Relaxed structures: amorphous Zr0.9Ba0.1O1.9 on GaN

The learned potential PET-MAD made the insulator by melting and quenching. DFT then relaxed each cell, the stacks only partly.

A periodic stack with two interfaces, and hydrogen caps where the channel is cut (Ba4Ga120H18N120O77Zr32), relaxed in r2SCAN:
371
Lattice="9.5674 5.5237 0 -9.5674 5.5237 0 0 0 45.4289" pbc="T T T"
Ga -3.209 5.516 0.021
Ga -0.02 5.505 0.01
Ga 3.201 5.477 0.039
Ga 1.629 8.248 0.038
Ga 6.405 5.529 0.051
Ga -1.645 8.275 0.072
Ga 0.024 11.032 0.149
N -0.016 1.855 0.607
N 3.16 1.859 0.573
N -4.812 4.581 0.579
N -1.615 4.594 0.644
N 1.566 4.579 0.647
N 4.816 4.582 0.645
N 3.207 7.33 0.632
N -0.011 7.359 0.621
N 6.345 7.378 0.621
N -3.21 7.342 0.676
N -1.583 10.119 0.7
N 1.638 10.095 0.68
Ga 3.181 1.846 2.549
Ga -3.199 1.85 2.574
Ga 0 1.856 2.577
Ga -7.955 4.597 2.609
Ga -4.793 4.596 2.552
Ga -1.598 4.602 2.589
Ga 1.589 4.594 2.584
Ga 4.789 4.597 2.59
Ga 7.971 4.602 2.627
Ga -3.196 7.361 2.608
Ga 0 7.363 2.588
Ga 3.199 7.363 2.582
N 0 0 3.237
N -4.784 2.762 3.237
N -1.595 2.762 3.237
N 1.595 2.762 3.237
N 4.784 2.762 3.237
N -6.378 5.524 3.237
N -3.189 5.524 3.237
N 0 5.524 3.237
N 3.189 5.524 3.237
N 6.378 5.524 3.237
N -1.595 8.286 3.237
N 1.595 8.286 3.237
Ga 0 0 5.194
Ga -4.784 2.762 5.194
Ga -1.595 2.762 5.194
Ga 1.595 2.762 5.194
Ga 4.784 2.762 5.194
Ga -6.378 5.524 5.194
Ga -3.189 5.524 5.194
Ga 0 5.524 5.194
Ga 3.189 5.524 5.194
Ga 6.378 5.524 5.194
Ga -1.595 8.286 5.194
Ga 1.595 8.286 5.194
N -3.189 1.841 5.835
N 0 1.841 5.835
N 3.189 1.841 5.835
N -7.973 4.603 5.835
N -4.784 4.603 5.835
N -1.595 4.603 5.835
N 1.595 4.603 5.835
N 4.784 4.603 5.835
N 7.973 4.603 5.835
N -3.189 7.365 5.835
N 0 7.365 5.835
N 3.189 7.365 5.835
Ga -3.189 1.841 7.792
Ga 0 1.841 7.792
Ga 3.189 1.841 7.792
Ga -7.973 4.603 7.792
Ga -4.784 4.603 7.792
Ga -1.595 4.603 7.792
Ga 1.595 4.603 7.792
Ga 4.784 4.603 7.792
Ga 7.973 4.603 7.792
Ga -3.189 7.365 7.792
Ga 0 7.365 7.792
Ga 3.189 7.365 7.792
N 0 0 8.432
N -4.784 2.762 8.432
N -1.595 2.762 8.432
N 1.595 2.762 8.432
N 4.784 2.762 8.432
N -6.378 5.524 8.432
N -3.189 5.524 8.432
N 0 5.524 8.432
N 3.189 5.524 8.432
N 6.378 5.524 8.432
N -1.595 8.286 8.432
N 1.595 8.286 8.432
Ga 0 0 10.389
Ga -4.784 2.762 10.389
Ga -1.595 2.762 10.389
Ga 1.595 2.762 10.389
Ga 4.784 2.762 10.389
Ga -6.378 5.524 10.389
Ga -3.189 5.524 10.389
Ga 0 5.524 10.389
Ga 3.189 5.524 10.389
Ga 6.378 5.524 10.389
Ga -1.595 8.286 10.389
Ga 1.595 8.286 10.389
N -3.189 1.841 11.029
N 0 1.841 11.029
N 3.189 1.841 11.029
N -7.973 4.603 11.029
N -4.784 4.603 11.029
N -1.595 4.603 11.029
N 1.595 4.603 11.029
N 4.784 4.603 11.029
N 7.973 4.603 11.029
N -3.189 7.365 11.029
N 0 7.365 11.029
N 3.189 7.365 11.029
H -3.189 1.841 12.049
H 0 1.841 12.049
H 3.189 1.841 12.049
H -7.973 4.603 12.049
H -1.595 4.603 12.049
H 4.784 4.603 12.049
H -3.189 7.365 12.049
H 0 7.365 12.049
H 3.189 7.365 12.049
H -3.189 1.841 16.009
H 0 1.841 16.009
H 3.189 1.841 16.009
H -7.973 4.603 16.009
H -1.595 4.603 16.009
H 4.784 4.603 16.009
H -3.189 7.365 16.009
H 0 7.365 16.009
H 3.189 7.365 16.009
N -3.189 1.841 17.029
N 0 1.841 17.029
N 3.189 1.841 17.029
N -7.973 4.603 17.029
N -4.784 4.603 17.029
N -1.595 4.603 17.029
N 1.595 4.603 17.029
N 4.784 4.603 17.029
N 7.973 4.603 17.029
N -3.189 7.365 17.029
N 0 7.365 17.029
N 3.189 7.365 17.029
Ga 0 0 17.669
Ga -4.784 2.762 17.669
Ga -1.595 2.762 17.669
Ga 1.595 2.762 17.669
Ga 4.784 2.762 17.669
Ga -6.378 5.524 17.669
Ga -3.189 5.524 17.669
Ga 0 5.524 17.669
Ga 3.189 5.524 17.669
Ga 6.378 5.524 17.669
Ga -1.595 8.286 17.669
Ga 1.595 8.286 17.669
N 0 0 19.626
N -4.784 2.762 19.626
N -1.595 2.762 19.626
N 1.595 2.762 19.626
N 4.784 2.762 19.626
N -6.378 5.524 19.626
N -3.189 5.524 19.626
N 0 5.524 19.626
N 3.189 5.524 19.626
N 6.378 5.524 19.626
N -1.595 8.286 19.626
N 1.595 8.286 19.626
Ga -3.189 1.841 20.266
Ga 0 1.841 20.266
Ga 3.189 1.841 20.266
Ga -7.973 4.603 20.266
Ga -4.784 4.603 20.266
Ga -1.595 4.603 20.266
Ga 1.595 4.603 20.266
Ga 4.784 4.603 20.266
Ga 7.973 4.603 20.266
Ga -3.189 7.365 20.266
Ga 0 7.365 20.266
Ga 3.189 7.365 20.266
N -3.189 1.841 22.223
N 0 1.841 22.223
N 3.189 1.841 22.223
N -7.973 4.603 22.223
N -4.784 4.603 22.223
N -1.595 4.603 22.223
N 1.595 4.603 22.223
N 4.784 4.603 22.223
N 7.973 4.603 22.223
N -3.189 7.365 22.223
N 0 7.365 22.223
N 3.189 7.365 22.223
Ga 0 0 22.863
Ga -4.784 2.762 22.863
Ga -1.595 2.762 22.863
Ga 1.595 2.762 22.863
Ga 4.784 2.762 22.863
Ga -6.378 5.524 22.863
Ga -3.189 5.524 22.863
Ga 0 5.524 22.863
Ga 3.189 5.524 22.863
Ga 6.378 5.524 22.863
Ga -1.595 8.286 22.863
Ga 1.595 8.286 22.863
N 0 0 24.82
N -4.784 2.762 24.82
N -1.595 2.762 24.82
N 1.595 2.762 24.82
N 4.784 2.762 24.82
N -6.378 5.524 24.82
N -3.189 5.524 24.82
N 0 5.524 24.82
N 3.189 5.524 24.82
N 6.378 5.524 24.82
N -1.595 8.286 24.82
N 1.595 8.286 24.82
Ga 0.021 1.835 25.406
Ga -1.607 4.634 25.432
Ga 4.792 4.598 25.448
Ga -7.956 4.605 25.479
Ga -4.783 4.609 25.518
Ga 1.595 4.602 25.505
Ga -6.379 7.356 25.482
Ga -3.183 7.366 25.473
Ga 0.004 7.379 25.471
Ga 3.183 7.374 25.491
Ga 6.346 7.354 25.456
Ga -1.591 10.121 25.471
N 3.18 1.838 27.427
N 0.005 1.872 27.352
N -7.935 4.636 27.413
N -1.641 4.631 27.409
N 4.839 4.603 27.37
N -3.166 7.374 27.408
N 0.003 7.391 27.407
N 3.175 7.384 27.444
N -1.556 10.133 27.413
N -4.767 4.615 27.471
N 1.589 4.614 27.499
N 6.349 7.371 27.479
Ga -1.597 2.779 27.674
Ga 0.039 0.037 27.997
Ga 3.257 5.533 28.014
Ga -0.048 5.565 28.043
Ga -4.777 8.28 27.993
Ga 1.597 2.735 28.122
Ga 6.428 5.503 28.084
Ga -1.59 8.292 28.079
Ga 1.575 8.322 28.1
Ga -4.835 2.791 28.193
Ga -6.36 5.536 28.168
Ga -3.217 5.573 28.181
O 0.044 0.247 29.801
O 3.623 5.377 29.802
O -0.449 5.635 29.822
O -4.764 8.248 29.83
O 1.417 2.54 29.919
O 6.556 5.439 29.927
O -1.506 8.318 29.944
O 1.451 8.584 29.914
O -6.186 5.517 30.01
O -3.226 5.859 30.009
O 4.568 8.325 30.01
Zr 5.049 4.595 30.91
Zr -0.255 9.678 31.046
Ba 1.555 4.829 31.062
Zr -1.553 6.609 31.211
Zr -4.909 6.709 31.223
Zr 3.074 9.047 31.232
Zr 0.955 1.319 31.498
Ba -2.701 2.138 31.683
O -8.07 4.724 31.942
O 8.601 5.671 32.179
O 2.827 1.633 32.26
O -0.077 2.885 32.333
O 4.862 3.096 32.337
O -4.99 4.502 32.374
O 2.431 7.445 32.415
O 5.065 5.93 32.454
O -3.176 6.458 32.476
O -0.779 8.263 32.47
O -0.227 5.791 32.61
O 2.28 4.59 33.519
Zr 0.746 7.436 33.716
Zr 3.415 2.738 34.019
Zr -3.899 5.127 33.954
Zr 0.05 4.1 34.069
Zr 3.714 6.037 34.061
Ba 7.167 4.144 34.151
O -2.092 4.242 34.275
O 1.406 2.387 34.559
O -4.98 6.702 34.652
O 4.646 4.202 34.757
O 2.481 7.447 34.955
O 0.284 5.984 35.062
O 0.068 8.788 35.23
O 5.115 6.738 35.34
O -5.034 4.229 35.427
O -0.231 3.563 36.098
O 2.787 5.299 36.202
Zr 1.191 2.089 36.522
O 3.372 2.56 36.465
O -3.158 6.064 36.543
O -0.431 0.653 36.648
Zr 4.357 8.156 36.629
O -7.363 5.741 36.713
O 6.522 4.481 36.841
Zr -5.236 6.037 36.78
Zr 1.414 6.574 36.762
Zr 0.783 9.828 36.782
O -2.933 2.68 36.868
Zr -1.93 4.492 36.857
Zr 4.445 4.458 36.901
O 2.247 8.413 37.258
Zr 7.138 6.333 37.412
O -0.343 5.91 37.693
O -4.818 4.194 38.01
O 4.815 6.401 37.996
O 1.312 3.051 38.367
O -0.186 9.485 38.47
O 1.987 5.969 38.736
O -5.165 6.794 38.668
O -1.894 4.309 38.835
O 4.194 4.017 38.888
Ba -2.456 7.688 38.948
Zr 0.438 4.705 39.212
O 7.704 6.244 39.255
Zr 2.996 2.41 39.609
Zr -3.929 4.074 39.865
Zr 3.833 5.915 39.913
Zr -0.263 10.811 40.028
O 1.288 1.079 40.123
O 4.451 7.887 40.346
O 2.307 4.17 40.646
O -3.001 5.646 41.003
O -0.173 4.986 41.096
O -3.907 8.018 41.062
O -2.615 3.136 41.164
O -5.344 4.707 41.226
O -1.386 9.402 41.218
O 5.565 5.484 41.255
O 2.508 6.663 41.447
O 1.346 9.837 41.428
O -6.343 7.302 41.502
O -0.701 0.952 41.76
Zr 3.246 8.552 42.022
Zr 6.978 6.923 42.135
Zr -4.616 6.427 42.212
Zr 1.518 1.009 42.316
Zr 6.272 3.824 42.346
Zr -1.784 4.632 42.372
Zr 1.671 4.975 42.423
Zr 0.016 9.153 42.8
O 1.381 2.756 43.407
O 4.574 8.185 43.44
O -6.427 5.674 43.491
O -1.886 2.866 43.562
O -0.09 5.352 43.584
O -3.198 5.554 43.59
O -4.5 8.176 43.573
O 1.616 8.183 43.584
O -1.708 8.452 43.645
O 3.091 5.152 43.697
O 6.631 5.549 43.651
O 0.328 10.841 43.766
Ga 1.564 2.781 45.3
Ga -6.397 5.529 45.348
Ga 4.758 8.262 45.294
Ga -1.631 2.76 45.402
Ga -4.78 8.276 45.399

A periodic stack with two interfaces, and hydrogen caps where the channel is cut (Ba4Ga120H18N120O77Zr32), relaxed in r2SCAN:
371
Lattice="9.5674 5.5237 0 -9.5674 5.5237 0 0 0 46.029" pbc="T T T"
Ga -0.006 5.54 -0.001
Ga 6.388 5.5 0.021
Ga 1.564 2.741 0.083
Ga -1.589 2.781 0.099
Ga 3.185 5.477 0.191
N -7.966 4.615 0.593
N -4.763 4.582 0.611
N -3.218 7.354 0.571
N -0.007 7.393 0.631
N 3.208 7.367 0.636
N 6.382 7.351 0.64
N -1.572 10.118 0.643
N -0.021 1.833 0.691
N 3.181 1.839 0.65
N -1.604 4.628 0.657
N 1.554 4.595 0.688
N 4.796 4.563 0.681
Ga -0.003 1.836 2.619
Ga -7.973 4.609 2.568
Ga -4.777 4.602 2.574
Ga -1.598 4.613 2.598
Ga 1.579 4.6 2.624
Ga 4.793 4.589 2.615
Ga -6.373 7.366 2.594
Ga -3.195 7.363 2.556
Ga -0.003 7.372 2.583
Ga 3.193 7.376 2.601
Ga 6.375 7.362 2.597
Ga -1.586 10.124 2.586
N 0 0 3.237
N -4.784 2.762 3.237
N -1.595 2.762 3.237
N 1.595 2.762 3.237
N 4.784 2.762 3.237
N -6.378 5.524 3.237
N -3.189 5.524 3.237
N 0 5.524 3.237
N 3.189 5.524 3.237
N 6.378 5.524 3.237
N -1.595 8.286 3.237
N 1.595 8.286 3.237
Ga 0 0 5.194
Ga -4.784 2.762 5.194
Ga -1.595 2.762 5.194
Ga 1.595 2.762 5.194
Ga 4.784 2.762 5.194
Ga -6.378 5.524 5.194
Ga -3.189 5.524 5.194
Ga 0 5.524 5.194
Ga 3.189 5.524 5.194
Ga 6.378 5.524 5.194
Ga -1.595 8.286 5.194
Ga 1.595 8.286 5.194
N -3.189 1.841 5.835
N 0 1.841 5.835
N 3.189 1.841 5.835
N -7.973 4.603 5.835
N -4.784 4.603 5.835
N -1.595 4.603 5.835
N 1.595 4.603 5.835
N 4.784 4.603 5.835
N 7.973 4.603 5.835
N -3.189 7.365 5.835
N 0 7.365 5.835
N 3.189 7.365 5.835
Ga -3.189 1.841 7.792
Ga 0 1.841 7.792
Ga 3.189 1.841 7.792
Ga -7.973 4.603 7.792
Ga -4.784 4.603 7.792
Ga -1.595 4.603 7.792
Ga 1.595 4.603 7.792
Ga 4.784 4.603 7.792
Ga 7.973 4.603 7.792
Ga -3.189 7.365 7.792
Ga 0 7.365 7.792
Ga 3.189 7.365 7.792
N 0 0 8.432
N -4.784 2.762 8.432
N -1.595 2.762 8.432
N 1.595 2.762 8.432
N 4.784 2.762 8.432
N -6.378 5.524 8.432
N -3.189 5.524 8.432
N 0 5.524 8.432
N 3.189 5.524 8.432
N 6.378 5.524 8.432
N -1.595 8.286 8.432
N 1.595 8.286 8.432
Ga 0 0 10.389
Ga -4.784 2.762 10.389
Ga -1.595 2.762 10.389
Ga 1.595 2.762 10.389
Ga 4.784 2.762 10.389
Ga -6.378 5.524 10.389
Ga -3.189 5.524 10.389
Ga 0 5.524 10.389
Ga 3.189 5.524 10.389
Ga 6.378 5.524 10.389
Ga -1.595 8.286 10.389
Ga 1.595 8.286 10.389
N -3.189 1.841 11.029
N 0 1.841 11.029
N 3.189 1.841 11.029
N -7.973 4.603 11.029
N -4.784 4.603 11.029
N -1.595 4.603 11.029
N 1.595 4.603 11.029
N 4.784 4.603 11.029
N 7.973 4.603 11.029
N -3.189 7.365 11.029
N 0 7.365 11.029
N 3.189 7.365 11.029
H -3.189 1.841 12.049
H 0 1.841 12.049
H 3.189 1.841 12.049
H -7.973 4.603 12.049
H -1.595 4.603 12.049
H 4.784 4.603 12.049
H -3.189 7.365 12.049
H 0 7.365 12.049
H 3.189 7.365 12.049
H -3.189 1.841 16.009
H 0 1.841 16.009
H 3.189 1.841 16.009
H -7.973 4.603 16.009
H -1.595 4.603 16.009
H 4.784 4.603 16.009
H -3.189 7.365 16.009
H 0 7.365 16.009
H 3.189 7.365 16.009
N -3.189 1.841 17.029
N 0 1.841 17.029
N 3.189 1.841 17.029
N -7.973 4.603 17.029
N -4.784 4.603 17.029
N -1.595 4.603 17.029
N 1.595 4.603 17.029
N 4.784 4.603 17.029
N 7.973 4.603 17.029
N -3.189 7.365 17.029
N 0 7.365 17.029
N 3.189 7.365 17.029
Ga 0 0 17.669
Ga -4.784 2.762 17.669
Ga -1.595 2.762 17.669
Ga 1.595 2.762 17.669
Ga 4.784 2.762 17.669
Ga -6.378 5.524 17.669
Ga -3.189 5.524 17.669
Ga 0 5.524 17.669
Ga 3.189 5.524 17.669
Ga 6.378 5.524 17.669
Ga -1.595 8.286 17.669
Ga 1.595 8.286 17.669
N 0 0 19.626
N -4.784 2.762 19.626
N -1.595 2.762 19.626
N 1.595 2.762 19.626
N 4.784 2.762 19.626
N -6.378 5.524 19.626
N -3.189 5.524 19.626
N 0 5.524 19.626
N 3.189 5.524 19.626
N 6.378 5.524 19.626
N -1.595 8.286 19.626
N 1.595 8.286 19.626
Ga -3.189 1.841 20.266
Ga 0 1.841 20.266
Ga 3.189 1.841 20.266
Ga -7.973 4.603 20.266
Ga -4.784 4.603 20.266
Ga -1.595 4.603 20.266
Ga 1.595 4.603 20.266
Ga 4.784 4.603 20.266
Ga 7.973 4.603 20.266
Ga -3.189 7.365 20.266
Ga 0 7.365 20.266
Ga 3.189 7.365 20.266
N -3.189 1.841 22.223
N 0 1.841 22.223
N 3.189 1.841 22.223
N -7.973 4.603 22.223
N -4.784 4.603 22.223
N -1.595 4.603 22.223
N 1.595 4.603 22.223
N 4.784 4.603 22.223
N 7.973 4.603 22.223
N -3.189 7.365 22.223
N 0 7.365 22.223
N 3.189 7.365 22.223
Ga 0 0 22.863
Ga -4.784 2.762 22.863
Ga -1.595 2.762 22.863
Ga 1.595 2.762 22.863
Ga 4.784 2.762 22.863
Ga -6.378 5.524 22.863
Ga -3.189 5.524 22.863
Ga 0 5.524 22.863
Ga 3.189 5.524 22.863
Ga 6.378 5.524 22.863
Ga -1.595 8.286 22.863
Ga 1.595 8.286 22.863
N 0 0 24.82
N -4.784 2.762 24.82
N -1.595 2.762 24.82
N 1.595 2.762 24.82
N 4.784 2.762 24.82
N -6.378 5.524 24.82
N -3.189 5.524 24.82
N 0 5.524 24.82
N 3.189 5.524 24.82
N 6.378 5.524 24.82
N -1.595 8.286 24.82
N 1.595 8.286 24.82
Ga 1.58 4.61 25.378
Ga -3.185 1.84 25.479
Ga 3.197 1.846 25.495
Ga 0.014 1.861 25.495
Ga -7.967 4.6 25.466
Ga -4.784 4.608 25.477
Ga -1.596 4.602 25.457
Ga 4.793 4.588 25.462
Ga 7.962 4.618 25.499
Ga 3.197 7.342 25.494
Ga -3.192 7.372 25.481
Ga -0.005 7.366 25.454
N 1.497 4.658 27.247
N -3.173 1.858 27.416
N 4.79 4.531 27.384
N -4.794 4.62 27.44
N -1.614 4.607 27.386
N -3.173 7.383 27.422
N -0.012 7.39 27.391
N 1.621 10.092 27.422
N 0.083 1.913 27.479
N 3.205 1.85 27.472
N 7.952 4.686 27.47
N 3.221 7.243 27.496
Ga 0.038 0.045 28.022
Ga 3.137 5.281 27.99
Ga -3.168 5.546 28.014
Ga -0.029 5.551 28.008
Ga 1.611 8.211 28.008
Ga -1.578 8.341 28.044
Ga -4.761 2.748 28.064
Ga -1.579 2.776 28.063
Ga 1.7 2.942 28.07
Ga -6.389 5.54 28.075
Ga 6.266 5.554 28.148
Ga -4.758 8.28 28.194
O 2.695 4.014 29.469
O -0.033 5.402 29.822
O -9.254 5.588 29.845
O -1.56 2.84 29.9
O -4.851 3.004 29.884
O -3.069 5.533 29.918
O 5.725 5.711 29.88
O 1.691 8.167 29.869
O -1.566 8.372 29.868
O -6.427 5.525 30.01
O -4.511 7.999 30.013
Zr 1.529 9.849 30.798
Zr -1.272 4.497 30.982
Zr -4.677 4.644 30.991
Ba 3.585 6.524 31.03
Zr -2.848 7.604 31.081
Ba 7.761 6.082 31.286
Ba 3.021 2.434 31.641
O -6.363 3.89 32.2
O -3.22 3.975 32.215
O -1.759 6.195 32.249
O -4.424 6.338 32.321
O 0.205 9.914 32.284
O -0.121 3.647 32.46
O -2.734 9.101 32.512
Zr -3.052 5.451 33.67
O 3.753 6.994 33.918
O 4.531 4.347 33.951
O 1.227 5.874 33.974
O 8.107 6.018 33.994
O -7.837 6.06 34.081
Zr 3.334 8.862 34.154
Zr 0.172 10.302 34.179
Zr -0.017 4.135 34.328
O 1.954 3.364 34.437
Zr 6.404 3.825 34.361
O -2.083 3.462 34.542
O 1.342 8.587 34.48
O -4.583 4.414 34.793
Zr 3.018 5.255 34.849
O -3.796 7.42 34.817
O -1.236 5.856 34.905
O -1.198 8.792 35.226
Zr 0.268 7.076 35.394
Zr -1.924 1.777 35.518
Zr 1.79 1.689 35.71
O -0.083 2.512 35.905
O 6.784 5.36 35.992
O -9.085 5.292 36.425
O 1.28 5.491 36.434
O 3.232 8.834 36.391
O -6.264 5.962 36.472
Zr -4.645 7.364 36.596
O 3.879 5.714 36.654
O 3.096 3.019 36.774
Zr -4.477 3.996 36.821
O -3.443 2.233 36.936
O -3.607 5.808 37.265
O 0.477 8.251 37.261
O -3.499 8.933 37.26
Zr -1.388 9.443 37.272
Zr -7.55 4.508 37.59
Zr 5.592 5.637 37.71
Zr 2.34 4.618 37.954
O 7.737 5.534 38.444
O -5.324 4.256 38.711
O -7.604 6.189 38.761
O 4.187 4.556 38.934
O -1.444 8.29 38.937
O -0.409 5.572 39.128
Zr 0.342 7.501 39.305
O 1.443 3.489 39.422
O 2.127 6.162 39.397
O 1.73 9.049 39.471
Ba -2.862 6.142 39.739
O 5.643 6.554 39.665
Zr 1.782 1.649 40.446
Zr -6.091 3.966 40.504
Zr 3.91 5.79 40.522
Zr 7.608 6.079 40.458
Zr 0.428 4.885 40.845
O -0.012 0.922 41.08
O -0.113 6.955 41.336
O 7.33 4.486 41.417
O -6.75 5.561 41.414
O 3.655 7.699 41.448
O 3.407 2.379 41.662
O -4.362 4.607 41.652
O -1.493 4.731 41.815
O -2.227 2.009 41.929
O 0.935 3.157 41.918
O 2.173 5.467 41.942
O 4.584 4.782 42.09
O -3.283 7.294 42.114
Zr -5.132 6.362 42.719
Zr -3.068 3.575 42.912
Zr 2.753 3.764 43.03
Zr 6.253 3.819 42.984
Zr -1.386 6.573 42.983
Zr -0.271 1.858 43.103
Zr 3.172 7.12 43.378
O 4.548 2.787 44.057
O -3.113 5.389 44.051
O 4.88 8.146 44.08
O -1.806 8.247 44.136
O -0.067 0.309 44.186
O -6.065 5.649 44.218
O -0.159 5.749 44.225
O 1.832 8.163 44.188
O 1.449 2.754 44.274
O -1.597 2.906 44.267
O 6.369 5.25 44.266
O 3.142 5.376 44.376
Ga -0.007 0.011 45.994
Ga -4.753 2.75 46.01
Ga 4.74 2.753 45.972
Ga -6.362 5.526 46.002
Ga -3.184 5.507 45.957
Ga -1.606 8.301 45.996
Ga 1.588 8.293 46.023
